Relaxed structures: Cmce Ga(001) on P21/m HfSe3(001)

5 cells of Ga(001) on 4 of HfSe3(001), with [010] along [010]; the film is strained by −1.6% and −3.7% in the plane and +3.2% along its normal. The learned potential PET-MAD placed the film on the substrate, for up to three pairs of terminations. DFT then relaxed up to 6 Å on each side of the interface, with the rest of the substrate held and the rest of the film rigid, and the same atoms of each slab alone.

The interface (Ga60Hf24Se72), relaxed in r2SCAN+rVV10:
156
Lattice="-7.4461 0 0 -3.723 -10.7531 0 0 0 53.76" pbc="T T F"
Se -10.245 -8.61 7.083
Se -6.521 -8.61 7.083
Se -6.514 -5.59 7.062
Se -2.791 -5.59 7.062
Se -6.521 -3.234 7.083
Se -2.799 -3.234 7.083
Se -6.514 -0.213 7.062
Se -2.791 -0.213 7.062
Hf -8.38 -9.793 8.684
Hf -4.657 -9.793 8.684
Hf -8.38 -4.417 8.684
Hf -4.657 -4.417 8.684
Se -8.377 -7.104 9.673
Se -4.654 -7.104 9.673
Se -4.654 -1.727 9.673
Se -0.93 -1.727 9.673
Se -10.239 -9.797 10.653
Se -6.516 -9.797 10.653
Se -6.516 -4.42 10.653
Se -2.793 -4.42 10.653
Hf -6.515 -7.108 11.64
Hf -2.792 -7.108 11.64
Hf -6.515 -1.731 11.64
Hf -2.792 -1.731 11.64
Se -8.377 -8.302 13.238
Se -4.654 -8.302 13.238
Se -8.377 -2.925 13.238
Se -4.654 -2.925 13.238
Se -8.377 -5.937 13.27
Se -4.654 -5.937 13.27
Se -4.654 -0.561 13.27
Se -0.931 -0.561 13.27
Se -10.238 -9.74 16.481
Se -6.515 -9.74 16.481
Se -6.515 -7.375 16.513
Se -2.792 -7.375 16.513
Se -6.515 -4.363 16.481
Se -2.792 -4.363 16.481
Se -6.515 -1.999 16.513
Se -2.792 -1.999 16.513
Hf -8.377 -8.569 18.11
Hf -4.654 -8.569 18.11
Hf -8.377 -3.192 18.11
Hf -4.654 -3.192 18.11
Se -8.377 -5.878 19.089
Se -4.654 -5.878 19.089
Se -4.654 -0.501 19.089
Se -0.931 -0.501 19.089
Se -10.238 -8.568 20.077
Se -6.515 -8.568 20.077
Se -6.515 -3.192 20.077
Se -2.792 -3.192 20.077
Hf -6.515 -5.877 21.056
Hf -2.792 -5.877 21.056
Hf -6.515 -0.5 21.056
Hf -2.792 -0.5 21.056
Se -8.377 -10.083 22.686
Se -4.654 -10.083 22.686
Se -8.377 -7.071 22.653
Se -4.654 -7.071 22.653
Se -8.377 -4.706 22.686
Se -4.654 -4.706 22.686
Se -4.654 -1.694 22.653
Se -0.931 -1.694 22.653
Se -10.238 -8.509 25.896
Se -6.515 -8.509 25.896
Se -6.515 -6.144 25.928
Se -2.792 -6.144 25.928
Se -6.515 -3.132 25.896
Se -2.792 -3.132 25.896
Se -6.515 -0.768 25.928
Se -2.792 -0.768 25.928
Hf -8.377 -7.338 27.526
Hf -4.654 -7.338 27.526
Hf -4.654 -1.961 27.526
Hf -0.931 -1.961 27.526
Se -4.653 -10.025 28.549
Se -4.656 -4.656 28.528
Se -8.38 -4.641 28.528
Se -8.372 -10.025 28.553
Se -6.504 -7.339 29.486
Se -2.801 -7.34 29.484
Se -6.523 -1.96 29.483
Se -2.784 -1.961 29.484
Hf -10.241 -10.027 30.524
Hf -6.503 -10.025 30.532
Hf -2.796 -4.652 30.503
Hf -6.519 -4.646 30.503
Se -8.376 -5.969 31.996
Se -4.655 -3.329 32.001
Se -4.64 -8.743 32.077
Se -8.376 -8.626 32.056
Se -4.669 -5.954 32.089
Se -8.392 -3.334 32.078
Se -4.655 -0.665 32.052
Se -0.925 -0.563 32.067
Ga -4.48 -9.91 34.724
Ga -8.164 -8.008 34.691
Ga -4.406 -5.685 34.701
Ga -8.129 -3.52 34.685
Ga -4.411 -1.192 34.674
Ga -9.409 -5.758 35.181
Ga -5.681 -3.511 35.173
Ga -5.786 -7.801 35.298
Ga -2.019 -1.429 35.256
Ga -9.572 -10.019 35.356
Ga -6.227 -10.076 36.889
Ga -9.95 -7.895 36.91
Ga -6.215 -5.735 36.915
Ga -2.489 -3.636 36.879
Ga -6.227 -1.483 36.883
Ga -8.552 -10.044 37.743
Ga -4.843 -7.889 37.726
Ga -8.561 -5.737 37.69
Ga -4.831 -3.58 37.679
Ga -1.117 -1.447 37.714
Ga -4.752 -10.05 39.241
Ga -8.477 -7.881 39.245
Ga -4.753 -5.735 39.245
Ga -8.475 -3.599 39.239
Ga -4.754 -1.458 39.244
Ga -9.882 -10.065 40.035
Ga -6.159 -7.914 40.035
Ga -2.436 -5.763 40.035
Ga -6.159 -3.613 40.035
Ga -2.436 -1.462 40.035
Ga -6.154 -10.063 41.576
Ga -9.877 -7.912 41.576
Ga -6.154 -5.761 41.576
Ga -2.431 -3.611 41.576
Ga -6.154 -1.46 41.576
Ga -8.487 -10.06 42.326
Ga -4.764 -7.91 42.326
Ga -8.487 -5.759 42.326
Ga -4.764 -3.608 42.326
Ga -1.041 -1.458 42.326
Ga -4.852 -10.062 43.959
Ga -8.575 -7.912 43.959
Ga -4.852 -5.761 43.959
Ga -8.575 -3.611 43.959
Ga -4.852 -1.46 43.959
Ga -9.955 -10.063 44.622
Ga -6.232 -7.912 44.622
Ga -2.509 -5.762 44.622
Ga -6.232 -3.611 44.622
Ga -2.509 -1.46 44.622
Ga -5.905 -10.053 46.512
Ga -9.628 -7.902 46.512
Ga -5.905 -5.752 46.512
Ga -2.182 -3.601 46.512
Ga -5.905 -1.451 46.512
Ga -8.344 -10.048 46.74
Ga -4.621 -7.897 46.74
Ga -8.344 -5.747 46.74
Ga -4.621 -3.596 46.74
Ga -0.898 -1.445 46.74

The strained slab of Cmce Ga(001) alone (Ga60), relaxed in r2SCAN+rVV10:
60
Lattice="-7.4461 0 0 -3.723 -10.7531 0 0 0 25.6" pbc="T T F"
Ga -9.445 -9.562 6.981
Ga -4.44 -9.484 6.986
Ga -5.723 -7.416 6.988
Ga -8.165 -7.331 6.981
Ga -2 -5.263 6.985
Ga -4.441 -5.182 6.987
Ga -5.721 -3.112 6.984
Ga -8.163 -3.031 6.982
Ga -2.001 -0.964 6.99
Ga -4.443 -0.879 6.986
Ga -6.236 -10.068 8.962
Ga -9.957 -7.92 8.96
Ga -6.237 -5.769 8.961
Ga -2.512 -3.616 8.96
Ga -6.235 -1.47 8.962
Ga -8.61 -10.042 9.563
Ga -4.883 -7.888 9.568
Ga -8.609 -5.739 9.566
Ga -4.884 -3.59 9.566
Ga -1.161 -1.436 9.568
Ga -4.722 -10.005 11.218
Ga -8.445 -7.855 11.217
Ga -4.722 -5.704 11.218
Ga -8.445 -3.554 11.217
Ga -4.722 -1.403 11.218
Ga -9.832 -10.031 11.98
Ga -6.109 -7.88 11.98
Ga -2.386 -5.73 11.98
Ga -6.109 -3.579 11.98
Ga -2.386 -1.429 11.98
Ga -6.104 -10.029 13.521
Ga -9.827 -7.878 13.521
Ga -6.104 -5.728 13.521
Ga -2.381 -3.577 13.521
Ga -6.104 -1.427 13.521
Ga -8.437 -10.027 14.272
Ga -4.714 -7.876 14.272
Ga -8.437 -5.726 14.272
Ga -4.714 -3.575 14.272
Ga -0.991 -1.424 14.272
Ga -4.801 -10.029 15.905
Ga -8.524 -7.878 15.905
Ga -4.801 -5.728 15.905
Ga -8.524 -3.577 15.905
Ga -4.801 -1.426 15.905
Ga -9.904 -10.029 16.567
Ga -6.181 -7.879 16.567
Ga -2.458 -5.728 16.567
Ga -6.181 -3.578 16.567
Ga -2.458 -1.427 16.567
Ga -5.854 -10.02 18.457
Ga -9.577 -7.869 18.457
Ga -5.854 -5.718 18.457
Ga -2.131 -3.568 18.457
Ga -5.854 -1.417 18.457
Ga -8.294 -10.014 18.685
Ga -4.571 -7.864 18.685
Ga -8.294 -5.713 18.685
Ga -4.571 -3.562 18.685
Ga -0.848 -1.412 18.685
